Relaxed structures: Fm-3m NbN(100) on Cmcm Pd3S(110)

6 cells of NbN(100) on 2 of Pd3S(110), with [011] along [001]; the film is strained by +1.1% and −2.5% in the plane and +0.5% along its normal. The learned potential PET-MAD placed the film on the substrate, for up to three pairs of terminations. DFT then relaxed up to 6 Å on each side of the interface, with the rest of the substrate held and the rest of the film rigid, and the same atoms of each slab alone.

The interface (36 N, 36 Nb, 36 Pd and 12 S atoms), relaxed in r2SCAN+rVV10:
120
Lattice="0 6.2993 0 -9.1092 0 0 0 0 38.4" pbc="T T F"
S -5.961 1.577 6.524
S -1.406 1.577 6.524
Pd -7.086 4.716 7.281
Pd -2.531 4.716 7.281
Pd -4.848 0.019 7.817
Pd -0.293 0.019 7.817
Pd -4.848 3.124 7.828
Pd -0.294 3.124 7.828
Pd -7.194 1.57 8.434
Pd -2.64 1.57 8.434
S -8.462 4.725 9.129
S -3.907 4.725 9.129
Pd -6.224 4.731 9.853
Pd -1.67 4.731 9.853
Pd -4.97 1.57 10.178
Pd -0.415 1.57 10.178
S -7.292 1.576 10.79
S -2.737 1.576 10.79
Pd -8.548 4.722 11.476
Pd -3.993 4.722 11.476
Pd -6.304 0 12.153
Pd -1.749 0 12.153
Pd -6.304 3.15 12.153
Pd -1.749 3.15 12.153
Pd -8.612 1.575 12.804
Pd -4.058 1.575 12.804
S -5.286 4.717 13.451
S -0.776 4.723 13.53
Pd -7.684 4.944 14.081
Pd -3.073 4.863 14.14
Pd -1.809 1.493 14.48
Pd -6.328 1.435 14.59
S -8.624 1.509 15.149
S -4.078 1.577 15.093
Pd -5.449 5.142 15.669
Pd -0.928 4.739 15.921
Pd -7.675 3.305 16.178
Pd -3.265 3.265 16.305
Pd -3.182 0.151 16.647
Pd -7.81 6.226 16.687
Pd -0.977 1.773 17.073
Pd -5.472 0.914 17.985
S -2.298 4.706 17.96
S -7.113 4.434 18.171
Pd -4.82 4.556 18.205
Pd -7.794 2.073 18.477
Pd -3.241 2.243 18.726
Pd -0.322 6.093 18.84
Nb -4.924 1 20.507
N -0.453 2.829 20.517
Nb -7.994 4.152 20.613
Nb -2.071 4.394 20.627
N -3.373 5.987 20.578
Nb -1.74 1.249 20.744
Nb -7.999 1.204 20.828
N -3.429 2.69 20.828
N -6.393 2.735 20.896
Nb -4.904 4.382 20.857
N -0.401 5.797 20.916
N -6.504 5.888 20.866
Nb -0.393 2.738 22.74
N -4.934 1.044 22.848
Nb -3.414 5.8 22.758
N -1.914 1.124 22.914
N -7.944 4.213 22.866
N -1.882 4.276 22.914
N -7.947 1.309 22.995
Nb -6.249 2.735 22.999
Nb -3.528 2.719 23.034
Nb -6.631 5.922 23.003
N -4.989 4.42 23.051
Nb -0.26 5.89 23.087
N -0.43 2.793 25.051
N -3.377 5.972 25.072
Nb -8.076 1.137 25.2
Nb -5 1.064 25.153
Nb -1.725 1.123 25.24
N -3.398 2.538 25.194
N -6.414 2.68 25.209
Nb -7.935 4.169 25.224
Nb -4.785 4.297 25.245
Nb -2.078 4.271 25.236
N -0.391 5.69 25.224
N -6.478 5.785 25.217
N -7.977 1.091 27.38
N -4.94 1.091 27.38
N -1.904 1.091 27.38
Nb -6.458 2.666 27.38
Nb -3.422 2.666 27.38
Nb -0.386 2.666 27.38
N -7.977 4.241 27.38
N -4.94 4.241 27.38
N -1.904 4.241 27.38
Nb -6.458 5.816 27.38
Nb -3.422 5.816 27.38
Nb -0.386 5.816 27.38
N -6.458 2.668 29.548
N -3.421 2.668 29.548
N -0.385 2.668 29.548
N -6.458 5.818 29.548
N -3.421 5.818 29.548
N -0.385 5.818 29.548
Nb -7.976 1.093 29.745
Nb -4.94 1.093 29.745
Nb -1.903 1.093 29.745
Nb -7.976 4.243 29.745
Nb -4.94 4.243 29.745
Nb -1.903 4.243 29.745
Nb -6.451 2.665 31.671
Nb -3.414 2.665 31.671
Nb -0.378 2.665 31.671
Nb -6.451 5.815 31.671
Nb -3.414 5.815 31.671
Nb -0.378 5.815 31.671
N -7.968 1.091 31.948
N -4.932 1.091 31.948
N -1.895 1.091 31.948
N -7.968 4.241 31.948
N -4.932 4.241 31.948
N -1.895 4.241 31.948

The strained slab of Fm-3m NbN(100) alone (36 N and 36 Nb atoms), relaxed in r2SCAN+rVV10:
72
Lattice="0 6.2993 0 -9.1092 0 0 0 0 25.6" pbc="T T F"
N -3.395 2.715 6.986
N -3.361 5.869 7.006
N -6.404 2.786 7.112
N -0.341 2.757 7.054
N -6.418 5.906 7.072
N -0.355 5.937 7.138
Nb -4.875 1.121 7.396
Nb -1.901 1.162 7.389
Nb -7.918 1.289 7.431
Nb -4.855 4.295 7.388
Nb -1.888 4.258 7.393
Nb -7.947 4.425 7.434
Nb -3.299 2.847 9.313
Nb -3.453 6.001 9.321
Nb -6.457 2.662 9.364
Nb -0.355 2.874 9.394
Nb -0.295 5.803 9.373
Nb -6.387 6.024 9.396
N -8.038 1.191 9.547
N -1.818 1.191 9.485
N -4.842 1.301 9.541
N -4.931 4.337 9.483
N -1.91 4.444 9.538
N -7.817 4.345 9.551
N -6.442 2.648 11.618
N -3.309 2.822 11.607
N -0.311 5.788 11.622
N -3.437 5.98 11.613
N -0.35 2.878 11.653
N -6.393 6.027 11.656
Nb -8.101 1.141 11.796
Nb -1.748 1.169 11.773
Nb -4.816 1.323 11.82
Nb -7.76 4.297 11.798
Nb -4.987 4.321 11.773
Nb -1.942 4.464 11.821
N -7.927 1.248 13.914
N -4.891 1.248 13.914
N -1.854 1.248 13.914
Nb -6.409 2.823 13.914
Nb -3.373 2.823 13.914
Nb -0.336 2.823 13.914
N -7.927 4.398 13.914
N -4.891 4.398 13.914
N -1.854 4.398 13.914
Nb -6.409 5.973 13.914
Nb -3.373 5.973 13.914
Nb -0.336 5.973 13.914
N -6.408 2.825 16.082
N -3.372 2.825 16.082
N -0.335 2.825 16.082
N -6.408 5.975 16.082
N -3.372 5.975 16.082
N -0.335 5.975 16.082
Nb -7.927 1.25 16.279
Nb -4.89 1.25 16.279
Nb -1.854 1.25 16.279
Nb -7.927 4.4 16.279
Nb -4.89 4.4 16.279
Nb -1.854 4.4 16.279
Nb -6.401 2.822 18.204
Nb -3.365 2.822 18.204
Nb -0.329 2.822 18.204
Nb -6.401 5.971 18.204
Nb -3.365 5.971 18.204
Nb -0.329 5.971 18.204
N -7.919 1.248 18.482
N -4.882 1.248 18.482
N -1.846 1.248 18.482
N -7.919 4.398 18.482
N -4.882 4.398 18.482
N -1.846 4.398 18.482

The interface (36 N, 36 Nb, 36 Pd and 12 S atoms), relaxed in r2SCAN+rVV10:
120
Lattice="0 6.2993 0 -9.1092 0 0 0 0 40.32" pbc="T T F"
Pd -4.941 1.571 7.425
Pd -0.386 1.571 7.425
S -7.252 1.577 7.804
S -2.698 1.577 7.804
Pd -8.583 4.722 8.67
Pd -4.028 4.722 8.67
Pd -6.322 6.268 9.245
Pd -1.767 6.268 9.245
Pd -6.32 3.18 9.252
Pd -1.766 3.18 9.252
Pd -8.57 1.577 9.942
Pd -4.015 1.577 9.942
S -5.334 4.728 10.576
S -0.779 4.728 10.576
Pd -7.644 4.727 11.268
Pd -3.089 4.727 11.268
Pd -6.343 1.575 11.599
Pd -1.789 1.575 11.599
S -8.677 1.576 12.214
S -4.123 1.576 12.214
Pd -5.398 4.724 12.92
Pd -0.843 4.724 12.92
Pd -7.706 0 13.57
Pd -3.152 0 13.57
Pd -7.706 3.15 13.57
Pd -3.152 3.15 13.57
Pd -5.46 1.575 14.221
Pd -0.906 1.575 14.221
S -2.121 4.736 14.86
S -6.775 4.71 14.956
Pd -4.58 4.637 15.524
Pd -9.044 4.774 15.649
Pd -3.157 1.539 15.934
Pd -7.674 1.599 16.009
S -5.431 1.451 16.497
S -0.87 1.463 16.494
Pd -2.451 4.126 16.989
Pd -6.81 4.63 17.356
Pd -4.474 6.19 17.843
Pd -0.168 3.079 17.915
Pd -8.883 0.144 18.03
Pd -4.709 2.939 18.022
Pd -2.341 1.537 18.706
Pd -7.121 2.081 19.181
S -8.232 4.607 19.267
Pd -1.698 5.153 19.305
S -3.92 4.583 19.388
Pd -6.178 5.964 19.861
Nb -1.74 1.214 21.032
N -6.243 2.999 21.515
N -3.126 2.751 21.647
N -0.341 2.826 21.64
Nb -7.851 1.523 21.755
Nb -4.79 1.537 21.796
Nb -7.796 4.417 21.751
Nb -1.783 4.413 21.831
Nb -4.659 4.484 21.803
N -6.262 6.139 21.933
N -3.189 6.223 21.897
N -0.253 6.198 21.857
Nb -3.272 3.033 23.817
Nb -6.295 3.086 23.798
N -7.731 1.408 23.943
N -4.804 1.407 23.923
N -1.75 1.549 23.948
Nb -0.198 2.986 23.859
N -7.922 4.605 23.957
N -4.695 4.648 23.988
N -1.711 4.57 24.008
Nb -6.327 5.963 23.999
Nb -3.119 6.244 24.007
Nb -0.3 6.281 23.997
N -6.342 2.934 26.057
N -3.188 2.95 26.091
N -0.223 3.083 26.142
Nb -1.594 1.347 26.167
Nb -7.954 1.363 26.194
Nb -7.675 4.543 26.203
Nb -4.77 4.529 26.207
Nb -1.859 4.558 26.241
N -0.206 5.946 26.2
N -6.231 6.24 26.183
N -3.308 6.235 26.2
Nb -4.763 1.6 26.27
N -7.796 1.448 28.37
N -4.76 1.448 28.37
N -1.724 1.448 28.37
Nb -6.278 3.022 28.37
Nb -3.242 3.022 28.37
Nb -0.205 3.022 28.37
N -7.796 4.597 28.37
N -4.76 4.597 28.37
N -1.724 4.597 28.37
Nb -6.278 6.172 28.37
Nb -3.242 6.172 28.37
Nb -0.205 6.172 28.37
N -6.277 3.024 30.538
N -3.241 3.024 30.538
N -0.205 3.024 30.538
N -6.277 6.174 30.538
N -3.241 6.174 30.538
N -0.205 6.174 30.538
Nb -7.796 1.45 30.735
Nb -4.759 1.45 30.735
Nb -1.723 1.45 30.735
Nb -7.796 4.599 30.735
Nb -4.759 4.599 30.735
Nb -1.723 4.599 30.735
Nb -6.271 3.021 32.661
Nb -3.234 3.021 32.661
Nb -0.198 3.021 32.661
Nb -6.271 6.171 32.661
Nb -3.234 6.171 32.661
Nb -0.198 6.171 32.661
N -7.788 1.447 32.938
N -4.751 1.447 32.938
N -1.715 1.447 32.938
N -7.788 4.597 32.938
N -4.751 4.597 32.938
N -1.715 4.597 32.938

The interface (36 N, 36 Nb, 36 Pd and 12 S atoms), relaxed in r2SCAN+rVV10:
120
Lattice="0 6.2993 0 -9.1092 0 0 0 0 38.4" pbc="T T F"
Pd -6.397 4.106 6.577
Pd -1.843 4.106 6.577
Pd -8.854 1.739 6.788
Pd -4.299 1.739 6.788
S -6.593 1.783 6.891
S -2.038 1.783 6.891
Pd -8.606 4.521 8.076
Pd -4.052 4.521 8.076
Pd -6.284 6.282 8.429
Pd -1.73 6.282 8.429
Pd -6.304 2.934 8.935
Pd -1.75 2.934 8.935
Pd -8.565 1.288 9.422
Pd -4.01 1.288 9.422
S -5.397 4.754 9.974
S -0.843 4.754 9.974
Pd -7.668 4.874 10.639
Pd -3.114 4.874 10.639
Pd -6.341 1.366 11.065
Pd -1.786 1.366 11.065
S -8.688 1.575 11.664
S -4.133 1.575 11.664
Pd -5.398 4.724 12.363
Pd -0.843 4.724 12.363
Pd -7.706 0 13.014
Pd -3.152 0 13.014
Pd -7.706 3.15 13.014
Pd -3.152 3.15 13.014
Pd -5.465 1.587 13.667
Pd -0.916 1.578 13.654
S -6.681 4.717 14.314
S -2.133 4.716 14.333
Pd -9.004 4.713 15.031
Pd -4.457 4.726 15.034
Pd -7.788 1.578 15.387
Pd -3.264 1.566 15.409
S -1.016 1.55 15.931
S -5.542 1.58 15.977
Pd -6.708 4.688 16.633
Pd -2.276 4.744 16.666
Pd -0.101 0.019 17.326
Pd -0.159 3.109 17.316
Pd -4.71 0.073 17.527
Pd -4.662 3.074 17.553
Pd -7.013 1.632 18.098
Pd -2.424 1.553 18.13
S -8.07 4.683 18.409
S -3.492 4.747 18.605
Nb -5.011 1.69 19.988
N -0.433 0.035 20.562
N -6.436 0.153 20.706
Nb -8.097 1.557 20.706
Nb -1.982 1.635 20.71
N -6.408 3.111 20.741
N -0.494 3.208 20.671
N -3.613 0.286 20.785
Nb -8.008 4.708 20.827
Nb -4.925 4.879 20.845
Nb -1.953 4.886 20.801
N -3.583 3.104 20.923
Nb -0.542 0.121 22.781
Nb -6.601 3.283 22.834
Nb -0.299 3.298 22.828
Nb -6.399 0.049 22.865
Nb -3.448 0.049 22.878
N -8.004 1.596 22.915
N -5.05 1.612 22.985
N -1.911 1.709 22.977
Nb -3.527 3.01 23.036
N -4.928 4.714 23.018
N -1.958 4.705 22.977
N -8.052 4.959 23.053
N -0.393 0.091 25.098
N -6.49 3.064 25.105
N -0.472 3.185 25.114
N -3.499 6.191 25.147
N -6.515 0.142 25.151
Nb -4.824 1.599 25.207
Nb -2.074 1.586 25.244
N -3.452 3.332 25.228
Nb -7.948 4.735 25.233
Nb -1.838 4.842 25.241
Nb -8.077 1.661 25.279
Nb -5.162 4.747 25.254
Nb -6.496 0.078 27.388
Nb -3.459 0.078 27.388
Nb -0.423 0.078 27.388
N -8.014 1.653 27.388
N -4.978 1.653 27.388
N -1.941 1.653 27.388
Nb -6.496 3.228 27.388
Nb -3.459 3.228 27.388
Nb -0.423 3.228 27.388
N -8.014 4.802 27.388
N -4.978 4.802 27.388
N -1.941 4.802 27.388
N -6.495 0.08 29.556
N -3.459 0.08 29.556
N -0.422 0.08 29.556
N -6.495 3.229 29.556
N -3.459 3.229 29.556
N -0.422 3.229 29.556
Nb -8.014 1.655 29.754
Nb -4.977 1.655 29.754
Nb -1.941 1.655 29.754
Nb -8.014 4.804 29.754
Nb -4.977 4.804 29.754
Nb -1.941 4.804 29.754
Nb -6.488 0.076 31.679
Nb -3.452 0.076 31.679
Nb -0.415 0.076 31.679
Nb -6.488 3.226 31.679
Nb -3.452 3.226 31.679
Nb -0.415 3.226 31.679
N -8.005 1.652 31.957
N -4.969 1.652 31.957
N -1.933 1.652 31.957
N -8.005 4.802 31.957
N -4.969 4.802 31.957
N -1.933 4.802 31.957
